Relaxed surfaces of AlSb (F-43m)

Miller indices refer to the conventional cell with roughly a = 6.1 Å. A slab's termination, or an adsorbate's site, needn't be the most stable one. Unless it was free, the lattice is the bulk crystal's, which may come from another functional.

A (310) slab (30 Al and 30 Sb atoms), relaxed in r2SCAN+rVV10 with the first 24 atoms held:
60
Lattice="9.7372 0 0 0 12.3167 0 0 0 28.8859" pbc="T T F"
Al 7.79 0 12.009
Sb 2.921 4.619 12.009
Al 7.79 6.158 12.009
Sb 2.921 10.777 12.009
Sb 5.842 1.54 12.982
Al 0.974 3.079 12.982
Sb 5.842 7.698 12.982
Al 0.974 9.238 12.982
Al 3.895 0 13.956
Sb 8.764 4.619 13.956
Al 3.895 6.158 13.956
Sb 8.764 10.777 13.956
Sb 1.947 1.54 14.93
Al 6.816 3.079 14.93
Sb 1.947 7.698 14.93
Al 6.816 9.238 14.93
Al 0 0 15.904
Sb 4.869 4.619 15.904
Al 0 6.158 15.904
Sb 4.869 10.777 15.904
Sb 7.79 1.54 16.877
Al 2.921 3.079 16.877
Sb 7.79 7.698 16.877
Al 2.921 9.238 16.877
Sb 8.41 1.022 7.144
Sb 0.606 11.246 7.82
Sb 0.784 4.804 7.883
Al 3.151 3.832 8.192
Al 6.334 0.394 8.59
Al 4.886 5.637 8.806
Sb 3.714 7.95 8.835
Sb 3.927 1.441 9.048
Al 8.946 2.963 8.988
Al 9.028 9.742 9.504
Al 1.98 6.159 9.908
Sb 6.936 4.528 10.048
Al 1.867 12.247 10.014
Sb 6.678 10.665 10.177
Al 4.897 3.057 11.035
Sb 0.033 7.683 11.007
Al 4.702 9.067 11.011
Sb 0.035 1.545 11.08
Sb 0.937 10.781 17.806
Sb 0.942 4.605 17.879
Al 6.011 5.984 17.874
Al 5.811 12.3 17.85
Sb 4.031 7.584 18.705
Sb 3.776 1.453 18.842
Al 8.842 9.168 18.872
Al 8.734 3.079 18.977
Al 1.681 6.663 19.384
Sb 6.78 10.679 19.832
Al 1.769 12.2 19.897
Al 5.829 2.558 20.083
Sb 7.001 4.871 20.051
Al 4.374 9.633 20.292
Al 7.564 0.751 20.691
Sb 0.193 1.723 21.002
Sb 0.365 8.167 21.067
Sb 2.3 10.258 21.741

A (511) slab (26 Al and 26 Sb atoms), relaxed in r2SCAN+rVV10 with the first 24 atoms held:
52
Lattice="8.7092 0 0 -2.1773 11.3136 0 0 0 29.6873" pbc="T T F"
Sb 0 10.057 11.584
Sb 4.355 10.057 11.584
Al 2.177 5.447 11.881
Al 6.532 5.447 11.881
Sb 2.177 2.933 12.77
Sb 6.532 2.933 12.77
Al 2.177 9.638 13.066
Al 6.532 9.638 13.066
Sb 2.177 7.123 13.955
Sb 6.532 7.123 13.955
Al 0 2.514 14.251
Al 4.355 2.514 14.251
Sb 0 0 15.14
Sb 4.355 0 15.14
Al 0 6.704 15.436
Al 4.355 6.704 15.436
Sb 0 4.19 16.325
Sb 4.355 4.19 16.325
Al 0 10.895 16.621
Al 4.355 10.895 16.621
Sb 0 8.38 17.51
Sb 4.355 8.38 17.51
Al 2.177 3.771 17.807
Al 6.532 3.771 17.807
Sb 1.707 9.033 7.805
Sb 6.404 8.432 7.91
Al -0.659 10.472 8.142
Sb 4.54 1.527 9.009
Sb 0.127 1.384 9.054
Al 1.154 3.774 9.079
Al 3.707 3.949 9.255
Al 4.079 8.751 9.265
Al -0.131 8.202 9.528
Sb -0.028 5.725 10.417
Sb 4.354 6.175 10.436
Al 2.389 1.264 10.634
Al 6.588 1.241 10.668
Sb 6.524 1.199 18.685
Sb 2.174 1.291 18.752
Al 6.563 8.209 19.021
Al 2.143 8.081 19.073
Sb 6.521 5.627 19.798
Sb 2.177 5.433 19.972
Al -0.021 0.837 20.241
Al 4.361 0.808 20.243
Al 4.347 9.89 20.633
Al -0.128 4.438 20.902
Al 4.471 4.427 20.912
Sb 1.922 9.609 21.278
Sb 6.78 9.646 21.274
Sb 5.058 2.365 22.392
Sb 7.988 2.384 22.391
